Relaxed structures from a DFT study of trisilylamine adsorbed on bare Ru(0001)

They can include metastable forms and reference structures, such as a clean host or a free molecule. Learned potentials proposed many of the starting structures, and made any amorphous part.

A slab (H9NRu64Si3), relaxed in r2SCAN+rVV10 with the first 32 atoms held:
77
Lattice="10.788 0 0 -5.394 9.3427 0 0 0 27" pbc="T T F"
Ru 0 1.557 5
Ru 2.697 1.557 5
Ru 5.394 1.557 5
Ru 8.091 1.557 5
Ru -1.349 3.893 5
Ru 1.349 3.893 5
Ru 4.045 3.893 5
Ru 6.743 3.893 5
Ru -2.697 6.229 5
Ru 0 6.229 5
Ru 2.697 6.229 5
Ru 5.394 6.229 5
Ru -4.045 8.564 5
Ru -1.349 8.564 5
Ru 1.349 8.564 5
Ru 4.045 8.564 5
Ru 1.349 0.779 7.126
Ru 4.045 0.779 7.126
Ru 6.743 0.779 7.126
Ru 9.44 0.779 7.126
Ru 0 3.114 7.126
Ru 2.697 3.114 7.126
Ru 5.394 3.114 7.126
Ru 8.091 3.114 7.126
Ru -1.349 5.45 7.126
Ru 1.349 5.45 7.126
Ru 4.045 5.45 7.126
Ru 6.743 5.45 7.126
Ru -2.697 7.786 7.126
Ru 0 7.786 7.126
Ru 2.697 7.786 7.126
Ru 5.394 7.786 7.126
Ru -0.003 1.565 9.222
Ru 2.713 1.568 9.223
Ru -1.346 3.878 9.236
Ru 1.354 3.897 9.22
Ru 4.056 3.887 9.243
Ru -2.7 6.221 9.235
Ru 5.411 6.217 9.244
Ru -4.032 8.548 9.219
Ru -1.336 8.556 9.237
Ru 1.36 8.563 9.245
Ru 4.045 8.555 9.248
Ru 5.403 1.557 9.253
Ru 8.094 1.556 9.255
Ru 6.748 3.883 9.253
Ru 0.002 6.224 9.25
Ru 2.707 6.225 9.251
Ru 1.348 0.771 11.264
Ru 6.739 0.777 11.285
Ru 5.428 3.123 11.29
Ru 8.052 3.125 11.291
Ru -1.36 5.431 11.321
Ru 4.053 5.438 11.301
Ru 6.742 5.393 11.285
Ru 1.366 5.466 11.32
Ru 0.031 7.777 11.302
Ru 2.663 7.767 11.29
Ru 9.39 0.747 11.374
Ru 4.081 0.754 11.377
Ru 0 3.129 11.369
Ru 2.702 3.131 11.372
Ru -2.673 7.748 11.36
Ru 5.35 7.741 11.361
H -0.061 4.605 12.402
H 2.732 4.63 12.408
H -1.417 6.997 12.403
H 4.115 0.54 13.078
H 9.314 0.565 13.071
H 5.151 7.761 13.057
Si -0.177 1.713 13.241
Si 2.844 1.709 13.246
Si -3.988 8.287 13.235
N 1.329 0.732 13.46
H -0.616 2.135 14.598
H 3.277 2.131 14.605
H -3.846 7.686 14.589

A slab (H9NRu64Si3), relaxed in r2SCAN+rVV10 with the first 32 atoms held:
77
Lattice="10.788 0 0 -5.394 9.3427 0 0 0 27" pbc="T T F"
Ru 0 1.557 5
Ru 2.697 1.557 5
Ru 5.394 1.557 5
Ru 8.091 1.557 5
Ru -1.349 3.893 5
Ru 1.349 3.893 5
Ru 4.045 3.893 5
Ru 6.743 3.893 5
Ru -2.697 6.229 5
Ru 0 6.229 5
Ru 2.697 6.229 5
Ru 5.394 6.229 5
Ru -4.045 8.564 5
Ru -1.349 8.564 5
Ru 1.349 8.564 5
Ru 4.045 8.564 5
Ru 1.349 0.779 7.126
Ru 4.045 0.779 7.126
Ru 6.743 0.779 7.126
Ru 9.44 0.779 7.126
Ru 0 3.114 7.126
Ru 2.697 3.114 7.126
Ru 5.394 3.114 7.126
Ru 8.091 3.114 7.126
Ru -1.349 5.45 7.126
Ru 1.349 5.45 7.126
Ru 4.045 5.45 7.126
Ru 6.743 5.45 7.126
Ru -2.697 7.786 7.126
Ru 0 7.786 7.126
Ru 2.697 7.786 7.126
Ru 5.394 7.786 7.126
Ru 2.697 1.554 9.229
Ru 1.354 3.873 9.234
Ru -2.697 6.233 9.218
Ru -0.006 6.234 9.213
Ru 2.729 6.237 9.196
Ru 5.403 6.229 9.224
Ru -1.349 8.556 9.227
Ru 5.408 1.537 9.251
Ru 8.101 1.546 9.251
Ru 0.007 1.552 9.267
Ru -1.342 3.885 9.253
Ru 4.051 3.891 9.253
Ru 6.764 3.89 9.252
Ru -4.042 8.565 9.261
Ru 1.352 8.552 9.253
Ru 4.056 8.564 9.255
Ru 1.384 5.429 11.249
Ru 1.373 0.756 11.289
Ru 4.026 0.794 11.3
Ru 6.767 0.819 11.317
Ru 9.436 0.772 11.298
Ru 2.752 3.072 11.3
Ru 5.407 3.098 11.291
Ru 8.06 3.072 11.312
Ru 4.104 5.424 11.291
Ru 6.717 5.451 11.303
Ru -2.704 7.785 11.288
Ru 5.425 7.779 11.286
Ru 0.017 3.069 11.424
Ru -1.37 5.451 11.367
Ru 2.733 7.75 11.409
Ru 0.016 7.785 11.399
H 2.691 4.688 12.317
H -2.692 4.745 12.379
H -0.092 9.285 12.371
Si 0.081 4.894 13.084
H 2.917 7.526 13.101
H 0.085 3.232 13.262
Si 1.2 7.357 13.408
N 0.769 5.867 14.322
H 1.263 8.35 14.518
Si 1.02 5.608 16.025
H 2.47 5.578 16.333
H 0.407 4.304 16.376
H 0.388 6.692 16.814

A slab (H9NRu64Si3), relaxed in rev-vdW-DF2 with the first 32 atoms held:
77
Lattice="10.8452 0 0 -5.4226 9.3922 0 0 0 27.1431" pbc="T T F"
Ru 0 1.565 5.026
Ru 2.711 1.565 5.026
Ru 5.423 1.565 5.026
Ru 8.134 1.565 5.026
Ru -1.356 3.914 5.026
Ru 1.356 3.914 5.026
Ru 4.066 3.914 5.026
Ru 6.779 3.914 5.026
Ru -2.711 6.262 5.026
Ru 0 6.262 5.026
Ru 2.711 6.262 5.026
Ru 5.423 6.262 5.026
Ru -4.066 8.609 5.026
Ru -1.356 8.609 5.026
Ru 1.356 8.609 5.026
Ru 4.066 8.609 5.026
Ru 1.356 0.783 7.164
Ru 4.066 0.783 7.164
Ru 6.779 0.783 7.164
Ru 9.49 0.783 7.164
Ru 0 3.131 7.164
Ru 2.711 3.131 7.164
Ru 5.423 3.131 7.164
Ru 8.134 3.131 7.164
Ru -1.356 5.479 7.164
Ru 1.356 5.479 7.164
Ru 4.066 5.479 7.164
Ru 6.779 5.479 7.164
Ru -2.711 7.827 7.164
Ru 0 7.827 7.164
Ru 2.711 7.827 7.164
Ru 5.423 7.827 7.164
Ru -0.003 1.574 9.271
Ru 2.727 1.576 9.271
Ru 5.432 1.565 9.301
Ru 8.135 1.565 9.302
Ru -1.354 3.901 9.283
Ru 1.361 3.918 9.27
Ru 4.077 3.909 9.291
Ru 6.784 3.904 9.302
Ru -2.714 6.255 9.283
Ru 0.002 6.258 9.298
Ru 2.721 6.258 9.298
Ru 5.439 6.25 9.292
Ru -4.053 8.593 9.268
Ru -1.342 8.601 9.285
Ru 1.367 8.609 9.292
Ru 4.066 8.6 9.297
Ru 1.357 0.776 11.315
Ru 6.776 0.78 11.348
Ru 6.777 5.424 11.347
Ru 4.1 0.76 11.428
Ru 9.443 0.753 11.425
Ru -0.003 3.139 11.424
Ru 2.718 3.141 11.427
Ru 5.456 3.14 11.352
Ru 8.096 3.141 11.353
Ru -1.367 5.459 11.381
Ru 1.373 5.498 11.383
Ru 4.077 5.468 11.362
Ru -2.693 7.794 11.417
Ru 0.035 7.819 11.365
Ru 2.675 7.809 11.352
Ru 5.383 7.786 11.414
H -0.049 4.638 12.46
H 2.743 4.661 12.468
H -1.414 7.041 12.458
H 4.118 0.545 13.147
H 9.385 0.561 13.139
H 5.187 7.827 13.127
Si -0.178 1.732 13.319
Si 2.862 1.731 13.324
Si -3.999 8.333 13.314
N 1.338 0.743 13.517
H -0.62 2.139 14.691
H 3.293 2.14 14.699
H -3.872 7.738 14.683

A slab (H9NRu64Si3), relaxed in vdW-DF2 with the first 32 atoms held:
77
Lattice="11.1785 0 0 -5.5893 9.6809 0 0 0 27.9774" pbc="T T F"
Ru 0 1.613 5.181
Ru 2.795 1.613 5.181
Ru 5.589 1.613 5.181
Ru 8.384 1.613 5.181
Ru -1.398 4.034 5.181
Ru 1.398 4.034 5.181
Ru 4.191 4.034 5.181
Ru 6.987 4.034 5.181
Ru -2.795 6.455 5.181
Ru 0 6.455 5.181
Ru 2.795 6.455 5.181
Ru 5.589 6.455 5.181
Ru -4.191 8.874 5.181
Ru -1.398 8.874 5.181
Ru 1.398 8.874 5.181
Ru 4.191 8.874 5.181
Ru 1.398 0.807 7.384
Ru 4.191 0.807 7.384
Ru 6.987 0.807 7.384
Ru 9.782 0.807 7.384
Ru 0 3.227 7.384
Ru 2.795 3.227 7.384
Ru 5.589 3.227 7.384
Ru 8.384 3.227 7.384
Ru -1.398 5.647 7.384
Ru 1.398 5.647 7.384
Ru 4.191 5.647 7.384
Ru 6.987 5.647 7.384
Ru -2.795 8.068 7.384
Ru 0 8.068 7.384
Ru 2.795 8.068 7.384
Ru 5.589 8.068 7.384
Ru 2.82 1.631 9.55
Ru -4.177 8.847 9.549
Ru -0.012 1.629 9.551
Ru 5.597 1.612 9.587
Ru 8.388 1.611 9.588
Ru -1.393 4.02 9.566
Ru 1.402 4.039 9.559
Ru 4.2 4.03 9.572
Ru 6.991 4.023 9.583
Ru -2.796 6.45 9.566
Ru 0.001 6.449 9.585
Ru 2.804 6.449 9.584
Ru 5.606 6.446 9.58
Ru -1.385 8.865 9.579
Ru 1.409 8.873 9.575
Ru 4.191 8.862 9.594
Ru 1.402 0.807 11.617
Ru 6.984 0.8 11.688
Ru 5.629 3.236 11.691
Ru 8.342 3.239 11.693
Ru -1.418 5.623 11.731
Ru 4.205 5.638 11.707
Ru 6.986 5.587 11.686
Ru 1.418 5.67 11.735
Ru 2.747 8.046 11.695
Ru 0.044 8.061 11.713
Ru 4.227 0.792 11.78
Ru 9.736 0.782 11.777
Ru -0.01 3.218 11.799
Ru 2.807 3.224 11.799
Ru -2.791 8.034 11.79
Ru 5.559 8.024 11.766
H -0.05 4.786 12.784
H 2.83 4.806 12.797
H -1.444 7.264 12.783
H 9.822 0.646 13.56
H 4.122 0.653 13.57
H 5.504 8.161 13.556
Si -0.145 1.782 13.736
Si 2.925 1.798 13.742
Si -4.09 8.644 13.735
N 1.392 0.787 13.879
H -0.529 2.208 15.11
H 3.297 2.23 15.116
H -3.905 8.097 15.107
